Relaxed surfaces of LiInCd2Te4 (Pmn21)

Miller indices refer to the conventional cell with roughly a = 9.2 Å, b = 7.9 Å, c = 7.5 Å. A slab's termination, or an adsorbate's site, needn't be the most stable one. Unless it was free, the lattice is the bulk crystal's, which may come from another functional.

A (110) slab (8 Cd, 4 In, 4 Li and 16 Te atoms), relaxed in r2SCAN:
32
Lattice="7.5252 0 0 0 12.1522 0 0 0 25.3283" pbc="T T F"
Te 0.916 2.773 7.032
Te 4.664 11.963 7.507
Li 3.532 2.299 7.649
Cd 7.239 0.559 8.128
Te 0.916 7.008 8.489
Te 4.799 4.313 9.104
In 0.142 4.39 9.141
Cd 3.522 6.765 9.356
In 3.818 11.305 10.041
Te 1.004 11.233 10.141
Cd 0.069 8.59 10.665
Te 4.75 8.742 10.835
Te 0.983 3.439 11.659
Cd 3.841 3.435 11.65
Li 0.087 0.817 12.046
Te 4.828 0.819 12.1
Te 1.066 7.844 13.228
Li 3.85 7.846 13.282
Cd 0.078 5.228 13.678
Te 4.746 5.224 13.669
Te 0.987 12.074 14.493
Cd 3.832 0.073 14.663
Te 4.767 9.582 15.187
In 0.055 9.51 15.288
Cd 7.285 1.898 15.973
Te 1.036 4.35 16.224
In 3.905 4.273 16.188
Te 4.678 1.655 16.839
Cd 3.477 8.104 17.201
Li 7.295 6.364 17.68
Te 0.901 8.852 17.821
Te 4.679 5.89 18.296

A (110) slab (8 Cd, 4 In, 4 Li and 16 Te atoms), relaxed in r2SCAN:
32
Lattice="7.5252 0 0 0 12.1522 0 0 0 25.4533" pbc="T T F"
Te 0.956 11.367 7.002
Te 4.671 8.536 7.62
In 3.448 10.928 7.969
Te 0.839 3.554 8.327
Cd 7.26 9.254 8.287
Li 0.203 0.981 9.032
Te 4.859 0.796 9.252
Cd 3.325 3.159 9.263
Li 3.864 7.78 10.191
Te 1.044 7.79 10.286
Cd 0.121 5.004 10.556
Te 4.754 5.154 10.659
Te 1.017 12.11 11.598
Cd 3.879 12.103 11.846
In 0.096 9.522 12.286
Te 4.795 9.457 12.252
In 3.858 4.315 13.167
Te 1.032 4.379 13.201
Cd 0.116 1.733 13.607
Te 4.779 1.727 13.855
Te 0.991 8.682 14.794
Cd 3.884 8.832 14.897
Te 4.806 6.046 15.168
Li 0.101 6.056 15.262
Te 1.096 0.888 16.201
Cd 7.088 10.677 16.19
Li 3.966 0.704 16.421
Te 4.601 10.283 17.126
Cd 3.497 4.583 17.166
In 7.21 2.909 17.484
Te 0.909 5.3 17.834
Te 4.719 2.47 18.451

A (010) slab (8 Cd, 4 In, 4 Li and 16 Te atoms), relaxed in r2SCAN:
32
Lattice="7.5252 0 0 0 9.209 0 0 0 27.5762" pbc="T T F"
Te 4.553 2.313 6.962
Te 4.553 6.896 6.962
Cd 7.094 2.317 7.899
Cd 7.094 6.892 7.899
In 3.863 0 8.333
Li 3.911 4.605 8.415
Te 0.999 0 8.525
Te 1.051 4.605 8.61
Te 4.823 0 11.014
Li 0.078 0 11.132
Te 4.805 4.605 11.078
In 0.088 4.605 11.28
Cd 3.858 2.279 12.4
Cd 3.858 6.93 12.4
Te 1.004 2.255 12.481
Te 1.004 6.954 12.481
Te 4.767 2.35 15.096
Te 4.767 6.859 15.096
Cd 0.096 2.326 15.176
Cd 0.096 6.883 15.176
In 3.85 0 16.296
Li 3.841 4.605 16.444
Te 1.042 0 16.498
Te 1.06 4.605 16.563
Te 4.813 0 18.966
Te 4.761 4.605 19.052
Li 0.148 0 19.161
In 0.1 4.605 19.243
Cd 3.331 2.287 19.678
Cd 3.331 6.922 19.678
Te 0.79 2.291 20.615
Te 0.79 6.918 20.615

A (100) slab (8 Cd, 4 In, 4 Li and 16 Te atoms), relaxed in r2SCAN with the first 16 atoms held:
32
Lattice="7.5252 0 0 0 7.9291 0 0 0 30.5334" pbc="T T F"
Li 0.002 1.277 11.795
Te 4.756 1.272 11.795
Te 0.949 6.621 11.795
In 3.759 6.57 11.795
Te 0.907 2.609 14.059
Cd 3.755 2.634 14.081
Te 4.67 5.32 14.134
Cd 7.517 5.295 14.113
Te 4.712 1.308 16.399
In 7.522 1.359 16.399
Te 0.994 6.657 16.399
Li 3.764 6.652 16.399
Te 0.907 2.609 18.739
Cd 3.755 2.634 18.717
Te 4.67 5.32 18.664
Cd 7.517 5.295 18.685
Te 4.682 1.529 6.987
Te 0.868 6.569 7.015
Li 3.505 7.053 7.621
In 7.196 0.939 7.802
Cd 3.818 2.579 9.437
Cd 0.008 5.348 9.411
Te 4.659 5.324 9.457
Te 0.94 2.648 9.573
Te 4.764 1.267 21.004
Te 0.919 6.623 21.02
In 3.746 6.559 21.012
Li 0.06 1.339 21.165
Cd 3.304 2.931 22.741
Cd 7.278 4.697 22.699
Te 4.625 5.33 23.361
Te 0.798 2.371 23.603

A (230) slab (20 Cd, 10 In, 10 Li and 40 Te atoms), relaxed in r2SCAN:
80
Lattice="7.5252 0 0 0 31.8549 0 0 0 25.9376" pbc="T T F"
Te 4.657 8.472 7.082
Te 0.921 11.479 7.148
Te 4.733 0.606 7.207
Te 0.915 3.393 7.218
Li 3.535 10.9 7.681
Cd 7.228 9.113 7.814
Cd 3.547 2.955 8.042
In 7.294 1.049 8.068
Te 4.56 28.323 9.105
Te 4.695 20.431 9.278
Te 0.931 15.371 9.353
Te 0.991 23.466 9.411
Te 1.013 7.301 9.527
In 3.832 7.375 9.465
Te 4.805 12.613 9.479
In 0.148 12.684 9.521
Cd 4.016 30.938 9.626
Te 1.024 31.071 9.626
Cd 0.072 4.642 9.673
Te 4.745 4.706 9.798
Li 3.627 22.894 9.887
Li 7.1 28.641 9.884
Cd 7.257 21.115 10.02
Cd 3.538 14.991 10.173
Cd 3.876 27.376 11.606
Li 0.094 8.616 11.743
Te 1.018 19.249 11.718
In 3.832 19.351 11.652
Te 4.804 24.622 11.683
Te 4.836 8.608 11.802
Te 0.993 11.265 11.81
Cd 3.852 11.266 11.815
Cd 0.078 16.566 11.767
In 0.117 24.645 11.768
Te 0.982 27.3 11.847
Te 4.729 0.693 11.854
Cd 0.047 0.577 11.986
Te 1.054 3.281 11.953
Li 3.841 3.33 12.024
Te 4.761 16.674 11.981
Li 0.078 20.584 13.914
Te 0.998 7.24 13.956
Te 4.817 20.633 13.985
Cd 3.809 23.337 13.952
Cd 0.089 12.648 14.122
Te 4.755 12.649 14.128
Te 1.073 15.307 14.136
Te 0.966 23.221 14.083
Te 4.744 28.469 14.091
Te 4.78 4.666 14.219
Cd 3.841 7.348 14.171
Li 3.857 15.299 14.194
In 3.879 31.124 14.17
In 0.069 4.563 14.286
Cd 0.114 28.393 14.332
Te 1.042 31.147 14.255
Cd 7.3 8.923 15.765
Cd 3.494 2.8 15.918
Li 7.389 1.021 16.051
Te 0.982 19.208 16.14
Li 3.337 27.128 16.053
Cd 3.835 19.272 16.264
Te 4.786 24.698 16.312
Cd 0.253 24.831 16.312
In 3.91 11.23 16.417
Te 4.776 16.613 16.411
Te 4.753 0.448 16.526
Te 1.042 11.302 16.458
In 0.069 16.539 16.472
Te 4.694 8.544 16.584
Te 0.932 3.483 16.659
Te 0.797 27.446 16.833
Cd 7.31 20.96 17.895
In 3.532 22.865 17.87
Cd 3.466 14.801 18.124
Li 7.297 13.014 18.257
Te 4.678 20.521 18.72
Te 0.971 23.308 18.731
Te 4.683 12.435 18.789
Te 0.894 15.442 18.856
